Relaxed structures from a DFT study of the etch step (*N)3Si(NH2) + HF(g) + HF(g) → (*N)2SiF(NH2) + *NH + HF(g) (HF breaking the Si-N back bond, with a second HF as the proton's relay) on amorphous Si3N4 with 4.3 NH2 and 4.3 NH per nm²

They can include metastable forms and reference structures, such as a clean host or a free molecule. Learned potentials proposed many of the starting structures, and made any amorphous part.

A slab (F2H30N46Si31), relaxed in r2SCAN+rVV10 with the first 39 atoms held:
109
Lattice="10.7284 0 0 0.5929 10.8538 0 0 0 27.5" pbc="T T F"
H 2.188 4.547 6
H 5.754 2.33 6.18
H 10.494 4.261 6.169
H 3.997 7.335 6.398
H 6.981 8.052 6.417
H 3.483 2.948 6.589
H 6.258 10.457 6.727
H 5.228 4.859 6.786
Si 1.007 4.577 6.898
H 1.956 8.568 7.009
H 10.335 1.802 7.178
N 3.734 6.919 7.282
Si 5.192 1.868 7.478
N 3.711 2.662 7.536
N 8.811 6.255 7.483
H 2.967 10.382 7.474
N 5.474 0.144 7.553
H 8.732 0.884 7.605
H 11.187 8.916 7.608
N 0.959 6.191 7.706
Si 7.428 7.49 7.714
N 8.138 0.096 7.828
Si 4.791 5.75 7.882
Si 2.231 7.385 7.867
N 10.335 8.554 8.019
N 1.193 3.546 8.275
Si 10.277 6.88 8.401
N 3.258 10.443 8.433
Si 10.619 2.415 8.501
N 6.178 6.616 8.522
Si 6.697 0.455 8.707
N 6.376 2.136 8.839
Si 2.889 3.427 8.774
Si 9.291 9.658 8.783
Si 8.696 4.95 8.914
N 7.897 8.588 8.904
N 9.094 3.269 8.985
N 3.942 4.813 9.137
N 2.371 7.853 9.543
N 0.531 1.129 9.55
Si 2.247 0.795 9.61
Si 3.482 9.259 9.637
Si 7.502 3.028 9.839
N 9.798 5.967 9.785
N 7.273 4.738 9.887
N 3.04 2.271 10.017
N 4.983 8.656 10.042
Si 6.648 8.91 10.041
Si 6.425 6.198 10.217
N 7.101 10.528 10.346
N 9.643 10.518 10.316
Si 3.916 5.097 10.823
N 3.403 10.567 10.81
Si 10.524 0.26 10.891
Si 1.965 7.061 11.107
N 7.034 7.587 11.095
N 5.008 6.282 11.229
N 2.292 5.338 11.272
Si 10.027 5.749 11.445
N 7.805 2.457 11.454
Si 8.422 10.331 11.513
Si 3.666 2.446 11.617
N 4.625 3.796 11.605
Si 4.725 7.931 11.641
N 0.962 9.675 11.607
N 10.533 4.113 11.796
N 11.108 7.052 11.765
N 3.043 7.982 12.146
N 4.753 1.264 12.218
Si 4.404 10.697 12.222
N 10.507 1.361 12.255
Si 9.443 2.78 12.276
Si 1.434 4.282 12.412
Si 10.62 8.574 12.429
N 8.941 8.852 12.363
H 5.12 4.011 12.467
N 8.714 6.01 12.507
Si 6.472 1.78 12.553
Si 7.893 7.493 12.565
N 5.279 9.267 12.639
N 2.261 2.718 12.678
Si 2.142 9.345 12.824
N 7.405 0.394 12.898
H 8.597 5.298 13.222
Si 1.247 1.382 13.255
N 2.969 10.81 13.318
H 5.232 9.112 13.643
H 7.864 10.685 13.725
N 6.219 2.881 13.817
N 9.051 3.24 13.9
N 0.857 8.825 13.87
N 1.345 4.954 13.99
H 1.119 5.938 14.039
N 6.999 7.438 14.03
H 3.055 2.955 14.071
H 6.957 3.484 14.145
H 5.406 2.832 14.415
H 9.9 3.547 14.373
H 8.645 2.503 14.466
H 7.169 6.651 14.638
H 6.82 8.261 14.581
H 2.065 4.724 14.661
H 0.94 8.208 14.664
H 3.684 10.478 14.741
N 0.763 1.734 14.851
F 3.491 3.07 14.946
H 10.772 1.136 15.231
F 4.277 10.108 15.425
H 1.505 1.857 15.529

A slab (F2H30N46Si31), relaxed in r2SCAN+rVV10 with the first 39 atoms held:
109
Lattice="10.7284 0 0 0.5929 10.8538 0 0 0 27.5" pbc="T T F"
H 2.188 4.547 6
H 5.754 2.33 6.18
H 10.494 4.261 6.169
H 3.997 7.335 6.398
H 6.981 8.052 6.417
H 3.483 2.948 6.589
H 6.258 10.457 6.727
H 5.228 4.859 6.786
Si 1.007 4.577 6.898
H 1.956 8.568 7.009
H 10.335 1.802 7.178
N 3.734 6.919 7.282
Si 5.192 1.868 7.478
N 3.711 2.662 7.536
N 8.811 6.255 7.483
H 2.967 10.382 7.474
N 5.474 0.144 7.553
H 8.732 0.884 7.605
H 11.187 8.916 7.608
N 0.959 6.191 7.706
Si 7.428 7.49 7.714
N 8.138 0.096 7.828
Si 4.791 5.75 7.882
Si 2.231 7.385 7.867
N 10.335 8.554 8.019
N 1.193 3.546 8.275
Si 10.277 6.88 8.401
N 3.258 10.443 8.433
Si 10.619 2.415 8.501
N 6.178 6.616 8.522
Si 6.697 0.455 8.707
N 6.376 2.136 8.839
Si 2.889 3.427 8.774
Si 9.291 9.658 8.783
Si 8.696 4.95 8.914
N 7.897 8.588 8.904
N 9.094 3.269 8.985
N 3.942 4.813 9.137
N 2.371 7.853 9.543
Si 2.252 0.792 9.614
N 0.533 1.127 9.551
Si 3.486 9.258 9.63
Si 7.502 3.027 9.839
N 9.799 5.966 9.783
N 7.273 4.737 9.888
N 3.043 2.27 10.017
N 4.982 8.632 10.004
Si 6.643 8.915 10.042
Si 6.429 6.198 10.216
N 7.102 10.53 10.345
N 9.643 10.513 10.319
Si 3.918 5.099 10.824
N 3.422 10.562 10.809
Si 10.525 0.261 10.892
Si 1.965 7.064 11.101
N 7.041 7.586 11.098
N 5.016 6.282 11.243
N 2.294 5.342 11.27
Si 10.035 5.744 11.44
N 7.806 2.456 11.454
Si 8.422 10.334 11.516
Si 3.664 2.449 11.62
N 4.625 3.798 11.604
Si 4.712 7.94 11.616
N 0.969 9.678 11.606
N 10.54 4.111 11.792
N 11.11 7.052 11.761
N 3.042 7.986 12.137
N 4.752 1.274 12.233
Si 4.406 10.704 12.239
N 10.502 1.362 12.254
Si 9.445 2.783 12.275
Si 1.44 4.286 12.413
Si 10.635 8.575 12.428
N 8.957 8.858 12.38
H 5.124 4.004 12.466
N 8.718 6.007 12.494
Si 6.471 1.786 12.555
Si 7.919 7.498 12.551
N 5.276 9.277 12.582
N 2.258 2.721 12.675
Si 2.151 9.351 12.825
N 7.393 0.391 12.9
H 8.623 5.333 13.248
Si 1.243 1.386 13.252
N 2.964 10.822 13.312
H 5.699 9.109 13.49
H 7.862 10.686 13.733
N 6.226 2.9 13.812
N 9.06 3.24 13.9
N 0.869 8.823 13.869
N 1.361 4.973 13.984
H 1.212 5.971 14.034
N 7.037 7.61 14.034
H 3.066 2.963 14.076
H 6.978 3.484 14.144
H 6.466 6.823 14.313
H 5.426 2.836 14.426
H 9.904 3.561 14.371
H 8.661 2.504 14.471
H 2.018 4.672 14.689
H 0.957 8.215 14.669
H 7.559 7.937 14.836
H 3.512 10.641 14.847
N 0.766 1.732 14.853
F 3.507 3.091 14.942
H 10.732 1.169 15.204
H 1.511 1.751 15.54
F 3.912 10.474 15.713

A slab (F2H30N46Si31), relaxed in r2SCAN+rVV10 with the first 39 atoms held:
109
Lattice="10.7284 0 0 0.5929 10.8538 0 0 0 27.5" pbc="T T F"
H 2.188 4.547 6
H 5.754 2.33 6.18
H 10.494 4.261 6.169
H 3.997 7.335 6.398
H 6.981 8.052 6.417
H 3.483 2.948 6.589
H 6.258 10.457 6.727
H 5.228 4.859 6.786
Si 1.007 4.577 6.898
H 1.956 8.568 7.009
H 10.335 1.802 7.178
N 3.734 6.919 7.282
Si 5.192 1.868 7.478
N 3.711 2.662 7.536
N 8.811 6.255 7.483
H 2.967 10.382 7.474
N 5.474 0.144 7.553
H 8.732 0.884 7.605
H 11.187 8.916 7.608
N 0.959 6.191 7.706
Si 7.428 7.49 7.714
N 8.138 0.096 7.828
Si 4.791 5.75 7.882
Si 2.231 7.385 7.867
N 10.335 8.554 8.019
N 1.193 3.546 8.275
Si 10.277 6.88 8.401
N 3.258 10.443 8.433
Si 10.619 2.415 8.501
N 6.178 6.616 8.522
Si 6.697 0.455 8.707
N 6.376 2.136 8.839
Si 2.889 3.427 8.774
Si 9.291 9.658 8.783
Si 8.696 4.95 8.914
N 7.897 8.588 8.904
N 9.094 3.269 8.985
N 3.942 4.813 9.137
N 2.371 7.853 9.543
N 0.529 1.121 9.546
Si 2.248 0.787 9.616
Si 3.493 9.259 9.631
Si 7.504 3.027 9.835
N 9.805 5.96 9.784
N 7.272 4.736 9.886
N 3.024 2.274 10.021
N 4.985 8.629 10.012
Si 6.647 8.912 10.046
Si 6.43 6.198 10.216
N 7.102 10.529 10.346
N 9.64 10.509 10.321
Si 3.919 5.106 10.824
N 3.432 10.563 10.804
Si 10.525 0.253 10.888
Si 1.963 7.073 11.104
N 7.056 7.579 11.091
N 5.018 6.286 11.246
N 2.296 5.348 11.277
N 7.816 2.451 11.446
Si 10.042 5.74 11.442
Si 8.418 10.337 11.521
Si 3.675 2.444 11.604
N 4.618 3.801 11.597
Si 4.708 7.943 11.627
N 0.965 9.672 11.61
N 10.559 4.109 11.808
N 11.109 7.052 11.766
N 3.038 7.988 12.149
N 4.755 1.275 12.223
N 10.507 1.363 12.243
Si 9.452 2.779 12.268
Si 4.392 10.707 12.261
H 5.144 3.989 12.449
Si 1.459 4.293 12.425
Si 10.629 8.575 12.432
N 8.949 8.861 12.39
Si 6.471 1.79 12.542
N 8.714 5.994 12.486
Si 7.92 7.49 12.55
N 5.281 9.28 12.587
N 2.278 2.713 12.707
Si 2.147 9.36 12.84
N 7.394 0.402 12.908
Si 1.238 1.351 13.251
H 8.655 5.343 13.262
N 2.948 10.827 13.302
H 5.632 9.117 13.523
N 6.245 2.976 13.745
H 7.796 10.687 13.722
H 3 2.763 13.919
N 9.062 3.229 13.897
N 0.859 8.82 13.876
N 1.44 4.986 13.995
N 7.042 7.566 14.036
H 7.039 3.521 14.051
H 1.468 5.993 14.062
H 5.51 2.883 14.429
H 9.904 3.543 14.374
H 6.59 6.725 14.368
H 8.657 2.489 14.459
H 1.968 4.552 14.737
H 0.935 8.197 14.665
N 0.727 1.733 14.841
H 7.488 8.039 14.808
F 3.509 2.658 14.862
H 4.268 1.208 15.077
F 4.842 0.468 15.219
H 10.641 1.221 15.151
H 1.451 1.669 15.544

A slab (F2H30N46Si31), relaxed in r2SCAN+rVV10 with the first 39 atoms held:
109
Lattice="10.7284 0 0 0.5929 10.8538 0 0 0 27.5" pbc="T T F"
H 2.188 4.547 6
H 5.754 2.33 6.18
H 10.494 4.261 6.169
H 3.997 7.335 6.398
H 6.981 8.052 6.417
H 3.483 2.948 6.589
H 6.258 10.457 6.727
H 5.228 4.859 6.786
Si 1.007 4.577 6.898
H 1.956 8.568 7.009
H 10.335 1.802 7.178
N 3.734 6.919 7.282
Si 5.192 1.868 7.478
N 3.711 2.662 7.536
N 8.811 6.255 7.483
H 2.967 10.382 7.474
N 5.474 0.144 7.553
H 8.732 0.884 7.605
H 11.187 8.916 7.608
N 0.959 6.191 7.706
Si 7.428 7.49 7.714
N 8.138 0.096 7.828
Si 4.791 5.75 7.882
Si 2.231 7.385 7.867
N 10.335 8.554 8.019
N 1.193 3.546 8.275
Si 10.277 6.88 8.401
N 3.258 10.443 8.433
Si 10.619 2.415 8.501
N 6.178 6.616 8.522
Si 6.697 0.455 8.707
N 6.376 2.136 8.839
Si 2.889 3.427 8.774
Si 9.291 9.658 8.783
Si 8.696 4.95 8.914
N 7.897 8.588 8.904
N 9.094 3.269 8.985
N 3.942 4.813 9.137
N 2.371 7.853 9.543
Si 2.268 0.795 9.614
N 0.547 1.138 9.557
Si 3.486 9.259 9.632
Si 7.497 3.031 9.84
N 9.798 5.968 9.785
N 7.275 4.744 9.891
N 3.078 2.263 10
N 4.981 8.629 9.998
Si 6.639 8.922 10.039
Si 6.425 6.204 10.219
N 7.103 10.536 10.34
N 9.644 10.53 10.303
Si 3.927 5.088 10.826
N 3.432 10.563 10.811
Si 10.527 0.253 10.876
Si 1.97 7.064 11.107
N 7.009 7.604 11.12
N 5.011 6.278 11.242
N 2.304 5.336 11.295
Si 10.022 5.755 11.443
N 7.796 2.472 11.461
Si 8.427 10.335 11.507
Si 3.676 2.445 11.616
N 4.645 3.791 11.604
Si 4.73 7.94 11.619
N 0.977 9.672 11.589
N 10.509 4.119 11.808
N 0.386 7.044 11.77
N 3.048 7.988 12.138
N 4.75 1.269 12.245
N 10.491 1.352 12.253
Si 9.429 2.77 12.281
N 8.975 8.855 12.319
Si 4.395 10.705 12.261
Si 1.428 4.244 12.368
Si 10.641 8.579 12.416
H 5.127 3.996 12.477
N 8.706 6.025 12.501
Si 6.474 1.76 12.557
N 2.229 2.701 12.579
Si 7.923 7.53 12.564
N 5.25 9.278 12.604
Si 2.151 9.353 12.825
N 7.381 0.364 12.885
Si 1.285 1.37 13.141
H 8.525 5.322 13.206
N 2.936 10.834 13.313
H 5.816 9.134 13.434
N 6.225 2.888 13.825
H 8.057 10.752 13.787
N 9.082 3.173 13.926
N 0.864 8.832 13.858
N 1.318 4.798 14.025
H 0.843 5.689 14.128
N 7.127 7.713 14.07
H 7.063 3.308 14.212
H 9.78 3.788 14.326
H 5.567 2.615 14.541
H 2.218 4.884 14.485
H 6.677 6.933 14.524
H 8.904 2.403 14.574
H 0.919 8.235 14.669
H 7.587 8.322 14.741
N 0.852 1.718 14.879
H 0.839 2.732 15.029
H 10.606 1.303 15.22
F 8.478 10.011 15.445
H 1.581 1.322 15.467
H 9.159 10.756 15.58
F 9.359 0.946 15.706

A slab (FH29N46Si31), relaxed in r2SCAN+rVV10 with the first 39 atoms held:
107
Lattice="10.7284 0 0 0.5929 10.8538 0 0 0 27.5" pbc="T T F"
H 2.188 4.547 6
H 5.754 2.33 6.18
H 10.494 4.261 6.169
H 3.997 7.335 6.398
H 6.981 8.052 6.417
H 3.483 2.948 6.589
H 6.258 10.457 6.727
H 5.228 4.859 6.786
Si 1.007 4.577 6.898
H 1.956 8.568 7.009
H 10.335 1.802 7.178
N 3.734 6.919 7.282
Si 5.192 1.868 7.478
N 3.711 2.662 7.536
N 8.811 6.255 7.483
H 2.967 10.382 7.474
N 5.474 0.144 7.553
H 8.732 0.884 7.605
H 11.187 8.916 7.608
N 0.959 6.191 7.706
Si 7.428 7.49 7.714
N 8.138 0.096 7.828
Si 4.791 5.75 7.882
Si 2.231 7.385 7.867
N 10.335 8.554 8.019
N 1.193 3.546 8.275
Si 10.277 6.88 8.401
N 3.258 10.443 8.433
Si 10.619 2.415 8.501
N 6.178 6.616 8.522
Si 6.697 0.455 8.707
N 6.376 2.136 8.839
Si 2.889 3.427 8.774
Si 9.291 9.658 8.783
Si 8.696 4.95 8.914
N 7.897 8.588 8.904
N 9.094 3.269 8.985
N 3.942 4.813 9.137
N 2.371 7.853 9.543
Si 2.254 0.785 9.637
N 0.537 1.147 9.574
Si 3.497 9.256 9.629
Si 7.467 3.049 9.828
N 9.814 5.963 9.789
N 7.272 4.751 9.867
N 3.056 2.264 10.001
N 4.996 8.625 9.996
Si 6.66 8.912 10.052
Si 6.442 6.206 10.209
N 9.666 10.431 10.304
N 7.12 10.531 10.346
Si 3.934 5.094 10.83
N 3.436 10.549 10.833
Si 10.495 0.289 10.882
Si 1.991 7.075 11.129
N 7.103 7.566 11.077
N 5.031 6.285 11.245
N 2.317 5.338 11.333
Si 10.078 5.771 11.448
N 7.699 2.562 11.465
Si 8.444 10.328 11.516
Si 3.693 2.438 11.589
N 4.672 3.784 11.567
Si 4.712 7.936 11.604
N 0.989 9.799 11.726
N 10.548 4.125 11.823
N 0.405 7.103 11.764
N 10.178 1.396 12.137
N 4.792 1.259 12.17
Si 9.341 2.874 12.239
N 3.059 8.028 12.152
Si 4.504 10.66 12.216
Si 1.477 4.195 12.423
N 8.987 8.874 12.43
Si 6.459 1.801 12.539
H 5.1 3.996 12.466
N 8.766 6.024 12.515
Si 7.949 7.506 12.545
Si 10.682 8.618 12.475
N 5.405 9.237 12.514
N 2.305 2.652 12.636
N 7.4 0.413 12.878
Si 2.211 9.435 12.892
H 10.161 0.929 13.034
H 8.644 5.347 13.259
H 5.744 9.06 13.455
N 3.233 10.729 13.458
H 7.897 10.724 13.723
Si 2.246 1.492 13.922
N 6.152 2.831 13.865
N 9.011 3.238 13.911
N 0.936 8.827 13.92
N 1.583 4.914 13.999
N 7.048 7.574 14.036
H 1.297 5.883 14.057
H 6.462 6.771 14.236
H 6.859 3.416 14.278
H 8.608 2.473 14.441
H 9.862 3.518 14.384
H 5.357 2.612 14.454
F 0.785 1.51 14.596
H 1.067 8.139 14.647
H 1.229 4.405 14.798
H 7.623 7.757 14.848
N 3.354 2.012 15.131
H 3.293 2.994 15.37
H 3.436 1.453 15.968
